Relaxed structures from a DFT study of cyclo[C(C(C)(CH3))CCC(CH2)CHCH] adsorbed on Ru(0001)

They can include metastable forms and reference structures, such as a clean host or a free molecule. Learned potentials proposed many of the starting structures, and made any amorphous part.

A slab (C10H7Ru100), relaxed in rev-vdW-DF2 with the first 50 atoms held:
117
Lattice="13.5531 0 0 -6.7765 11.7373 0 0 0 25" pbc="T T F"
Ru 0 1.565 6
Ru 2.711 1.565 6
Ru 5.421 1.565 6
Ru 8.132 1.565 6
Ru 10.842 1.565 6
Ru -1.355 3.912 6
Ru 1.355 3.912 6
Ru 4.066 3.912 6
Ru 6.777 3.912 6
Ru 9.487 3.912 6
Ru -2.711 6.26 6
Ru 0 6.26 6
Ru 2.711 6.26 6
Ru 5.421 6.26 6
Ru 8.132 6.26 6
Ru -4.066 8.607 6
Ru -1.355 8.607 6
Ru 1.355 8.607 6
Ru 4.066 8.607 6
Ru 6.776 8.607 6
Ru -5.421 10.955 6
Ru -2.711 10.955 6
Ru 0 10.955 6
Ru 2.711 10.955 6
Ru 5.421 10.955 6
Ru 1.355 0.782 8.138
Ru 4.066 0.782 8.138
Ru 6.777 0.782 8.138
Ru 9.487 0.782 8.138
Ru 12.198 0.782 8.138
Ru 0 3.13 8.138
Ru 2.711 3.13 8.138
Ru 5.421 3.13 8.138
Ru 8.132 3.13 8.138
Ru 10.843 3.13 8.138
Ru -1.355 5.477 8.138
Ru 1.355 5.477 8.138
Ru 4.066 5.477 8.138
Ru 6.777 5.477 8.138
Ru 9.487 5.477 8.138
Ru -2.711 7.825 8.138
Ru 0 7.825 8.138
Ru 2.711 7.825 8.138
Ru 5.421 7.825 8.138
Ru 8.132 7.825 8.138
Ru -4.066 10.172 8.138
Ru -1.355 10.172 8.138
Ru 1.355 10.172 8.138
Ru 4.066 10.172 8.138
Ru 6.777 10.172 8.138
Ru 5.428 10.922 10.221
Ru 0.003 1.542 10.252
Ru 2.706 1.552 10.259
Ru 5.407 1.56 10.284
Ru 8.127 1.571 10.272
Ru 10.844 1.577 10.296
Ru -1.36 3.914 10.252
Ru 1.373 3.93 10.26
Ru 4.071 3.912 10.284
Ru 6.79 3.916 10.287
Ru 9.5 3.91 10.292
Ru -2.709 6.252 10.28
Ru -0.008 6.265 10.276
Ru 2.71 6.267 10.268
Ru 5.422 6.265 10.28
Ru 8.134 6.262 10.278
Ru -4.068 8.604 10.275
Ru -1.353 8.612 10.275
Ru 1.354 8.61 10.279
Ru 4.059 8.606 10.275
Ru 6.779 8.6 10.278
Ru -5.421 10.957 10.267
Ru -2.715 10.962 10.275
Ru -0.006 10.955 10.272
Ru 2.708 10.957 10.282
Ru 6.754 0.782 12.346
Ru 9.448 0.75 12.338
Ru 8.118 3.139 12.341
Ru 0.027 3.155 12.299
Ru 5.467 3.156 12.339
Ru -1.362 5.501 12.338
Ru 1.351 5.52 12.324
Ru 4.075 5.501 12.337
Ru 6.771 5.485 12.341
Ru 9.484 5.501 12.344
Ru -2.708 7.836 12.339
Ru -0.005 7.823 12.344
Ru 2.709 7.827 12.343
Ru 5.42 7.836 12.341
Ru 8.138 7.839 12.342
Ru -4.08 10.137 12.34
Ru -1.364 10.187 12.347
Ru 1.343 10.174 12.341
Ru 4.07 10.18 12.329
Ru 6.775 10.167 12.335
Ru 12.109 0.732 12.351
Ru 4.131 0.763 12.449
Ru 2.721 3.215 12.392
Ru 1.325 0.769 12.518
Ru 10.818 3.156 12.551
C 2.801 1.579 13.678
C 0.31 1.85 13.99
C 12.456 1.848 13.978
C 2.499 2.628 14.62
C 10.245 2.767 14.647
H 9.788 1.771 14.738
C 11.688 2.807 14.736
C 1.058 2.784 14.776
H 9.686 3.542 15.18
H 4.515 3.021 15.257
C -1.087 3.739 15.525
C 3.485 3.212 15.591
C 0.297 3.708 15.57
H 3.355 4.3 15.696
H -1.623 4.482 16.121
H 0.822 4.435 16.194
H 3.355 2.755 16.588

A slab (C10H7Ru100), relaxed in rev-vdW-DF2 with the first 50 atoms held:
117
Lattice="13.5531 0 0 -6.7765 11.7373 0 0 0 25" pbc="T T F"
Ru 0 1.565 6
Ru 2.711 1.565 6
Ru 5.421 1.565 6
Ru 8.132 1.565 6
Ru 10.842 1.565 6
Ru -1.355 3.912 6
Ru 1.355 3.912 6
Ru 4.066 3.912 6
Ru 6.777 3.912 6
Ru 9.487 3.912 6
Ru -2.711 6.26 6
Ru 0 6.26 6
Ru 2.711 6.26 6
Ru 5.421 6.26 6
Ru 8.132 6.26 6
Ru -4.066 8.607 6
Ru -1.355 8.607 6
Ru 1.355 8.607 6
Ru 4.066 8.607 6
Ru 6.776 8.607 6
Ru -5.421 10.955 6
Ru -2.711 10.955 6
Ru 0 10.955 6
Ru 2.711 10.955 6
Ru 5.421 10.955 6
Ru 1.355 0.782 8.138
Ru 4.066 0.782 8.138
Ru 6.777 0.782 8.138
Ru 9.487 0.782 8.138
Ru 12.198 0.782 8.138
Ru 0 3.13 8.138
Ru 2.711 3.13 8.138
Ru 5.421 3.13 8.138
Ru 8.132 3.13 8.138
Ru 10.843 3.13 8.138
Ru -1.355 5.477 8.138
Ru 1.355 5.477 8.138
Ru 4.066 5.477 8.138
Ru 6.777 5.477 8.138
Ru 9.487 5.477 8.138
Ru -2.711 7.825 8.138
Ru 0 7.825 8.138
Ru 2.711 7.825 8.138
Ru 5.421 7.825 8.138
Ru 8.132 7.825 8.138
Ru -4.066 10.172 8.138
Ru -1.355 10.172 8.138
Ru 1.355 10.172 8.138
Ru 4.066 10.172 8.138
Ru 6.777 10.172 8.138
Ru 2.703 6.24 10.233
Ru -1.352 8.581 10.25
Ru -0.019 10.98 10.238
Ru -0.002 1.571 10.279
Ru 2.708 1.576 10.277
Ru 5.417 1.577 10.271
Ru 8.143 1.567 10.28
Ru 10.831 1.553 10.29
Ru -1.353 3.909 10.281
Ru 1.357 3.911 10.279
Ru 4.074 3.912 10.278
Ru 6.783 3.912 10.28
Ru 9.489 3.912 10.275
Ru -2.704 6.266 10.275
Ru 0.001 6.266 10.276
Ru 5.426 6.258 10.277
Ru 8.139 6.261 10.272
Ru -4.052 8.602 10.284
Ru 1.35 8.574 10.276
Ru 4.064 8.6 10.297
Ru 6.785 8.608 10.266
Ru -5.431 10.956 10.281
Ru -2.733 10.964 10.258
Ru 2.714 10.966 10.253
Ru 5.421 10.962 10.266
Ru 1.356 0.783 12.339
Ru 4.048 0.812 12.329
Ru 6.75 0.836 12.336
Ru 12.226 0.811 12.335
Ru 0.003 3.145 12.341
Ru 2.716 3.141 12.341
Ru 5.427 3.137 12.345
Ru 8.148 3.139 12.345
Ru 10.838 3.144 12.344
Ru -1.342 5.437 12.344
Ru 1.363 5.477 12.345
Ru 4.067 5.491 12.333
Ru 6.795 5.467 12.339
Ru 9.503 5.487 12.344
Ru 5.483 7.78 12.333
Ru 8.159 7.826 12.346
Ru -4.107 10.205 12.33
Ru -1.395 10.247 12.321
Ru 1.282 10.204 12.302
Ru 6.797 10.177 12.33
Ru 9.489 0.759 12.446
Ru 2.834 7.766 12.408
Ru 4.136 10.165 12.432
Ru -2.76 7.814 12.452
Ru 0.049 7.793 12.566
C -1.432 8.656 13.675
C 1.087 8.957 13.982
C 2.5 9.03 13.961
C -1.142 9.848 14.449
C 0.31 10.1 14.432
C 3.236 10.197 14.457
C 4.652 10.132 14.608
C 1.018 11.347 14.623
C 2.458 11.443 14.621
H 7.227 0.495 14.938
H 5.093 9.17 14.88
H 5.171 11.006 15.01
H 9.686 0.526 15.189
H -3.103 10.232 15.241
C -2.053 10.473 15.467
H -1.952 11.569 15.483
H -1.82 10.091 16.477

A slab (C10H7Ru100), relaxed in rev-vdW-DF2 with the first 50 atoms held:
117
Lattice="13.5531 0 0 -6.7765 11.7373 0 0 0 25" pbc="T T F"
Ru 0 1.565 6
Ru 2.711 1.565 6
Ru 5.421 1.565 6
Ru 8.132 1.565 6
Ru 10.842 1.565 6
Ru -1.355 3.912 6
Ru 1.355 3.912 6
Ru 4.066 3.912 6
Ru 6.777 3.912 6
Ru 9.487 3.912 6
Ru -2.711 6.26 6
Ru 0 6.26 6
Ru 2.711 6.26 6
Ru 5.421 6.26 6
Ru 8.132 6.26 6
Ru -4.066 8.607 6
Ru -1.355 8.607 6
Ru 1.355 8.607 6
Ru 4.066 8.607 6
Ru 6.776 8.607 6
Ru -5.421 10.955 6
Ru -2.711 10.955 6
Ru 0 10.955 6
Ru 2.711 10.955 6
Ru 5.421 10.955 6
Ru 1.355 0.782 8.138
Ru 4.066 0.782 8.138
Ru 6.777 0.782 8.138
Ru 9.487 0.782 8.138
Ru 12.198 0.782 8.138
Ru 0 3.13 8.138
Ru 2.711 3.13 8.138
Ru 5.421 3.13 8.138
Ru 8.132 3.13 8.138
Ru 10.843 3.13 8.138
Ru -1.355 5.477 8.138
Ru 1.355 5.477 8.138
Ru 4.066 5.477 8.138
Ru 6.777 5.477 8.138
Ru 9.487 5.477 8.138
Ru -2.711 7.825 8.138
Ru 0 7.825 8.138
Ru 2.711 7.825 8.138
Ru 5.421 7.825 8.138
Ru 8.132 7.825 8.138
Ru -4.066 10.172 8.138
Ru -1.355 10.172 8.138
Ru 1.355 10.172 8.138
Ru 4.066 10.172 8.138
Ru 6.777 10.172 8.138
Ru -1.338 3.927 10.238
Ru -0.002 1.565 10.287
Ru 2.714 1.564 10.277
Ru 5.42 1.568 10.275
Ru 8.113 1.571 10.263
Ru 10.844 1.561 10.278
Ru 1.362 3.91 10.278
Ru 4.067 3.908 10.276
Ru 6.769 3.918 10.251
Ru 9.474 3.92 10.266
Ru 5.42 6.25 10.279
Ru -2.712 6.261 10.27
Ru 0.005 6.262 10.28
Ru 2.713 6.257 10.272
Ru 8.14 6.255 10.285
Ru -4.067 8.61 10.268
Ru -1.357 8.61 10.282
Ru 1.354 8.602 10.268
Ru 4.074 8.601 10.272
Ru 6.772 8.619 10.291
Ru 2.721 10.931 10.271
Ru -5.432 10.951 10.277
Ru -2.711 10.953 10.275
Ru -0.005 10.951 10.269
Ru 5.419 10.956 10.269
Ru 1.401 0.811 12.336
Ru 4.066 0.776 12.341
Ru 6.765 0.769 12.339
Ru 2.719 3.125 12.342
Ru 5.436 3.118 12.341
Ru 0.044 3.164 12.334
Ru 10.823 3.176 12.326
Ru -1.318 5.493 12.324
Ru 1.357 5.478 12.341
Ru 4.068 5.473 12.34
Ru 6.761 5.477 12.335
Ru -2.708 7.842 12.337
Ru -0.003 7.822 12.339
Ru 2.716 7.824 12.341
Ru 5.429 7.761 12.342
Ru 8.12 7.857 12.342
Ru -4.077 10.172 12.346
Ru -1.363 10.172 12.343
Ru 1.361 10.159 12.338
Ru 9.398 0.712 12.358
Ru 8.155 3.084 12.427
Ru 9.489 5.513 12.415
Ru 3.99 10.11 12.418
Ru 6.824 10.129 12.431
Ru 12.237 0.872 12.463
C 5.348 10.903 13.628
C 10.285 1.568 13.954
C 9.558 2.801 14.003
C 9.467 5.237 14.59
C 12.311 0.141 14.659
C 11.492 1.336 14.739
C 10.12 3.935 14.682
H 8.391 5.202 14.811
H 9.968 6.046 15.134
H 7.181 10.743 15.445
H 0.69 0.76 15.457
C 11.296 3.685 15.484
C 11.908 2.458 15.555
C 6.702 11.717 15.605
H -1.854 4.515 16.072
H -0.774 2.348 16.201
H 13.129 0.04 16.649
